Relaxed crystal structures

BaTe (Cmcm), relaxed in r2SCAN:
{"group": "Cmcm", "cell": {"a": 4.546, "b": 13.327, "c": 5.429}, "sites": [["Ba", "4c", 0, 0.1195, 0.25], ["Te", "4c", 0, 0.3798, 0.25]]}

RaTe (Cmcm), relaxed in r2SCAN:
{"group": "Cmcm", "cell": {"a": 4.649, "b": 13.598, "c": 5.611}, "sites": [["Ra", "4c", 0, 0.1187, 0.25], ["Te", "4c", 0, 0.3808, 0.25]]}

LaAs (Cmcm), relaxed in r2SCAN:
{"group": "Cmcm", "cell": {"a": 4.104, "b": 11.912, "c": 4.632}, "sites": [["La", "4c", 0, 0.1244, 0.25], ["As", "4c", 0, 0.3779, 0.25]]}
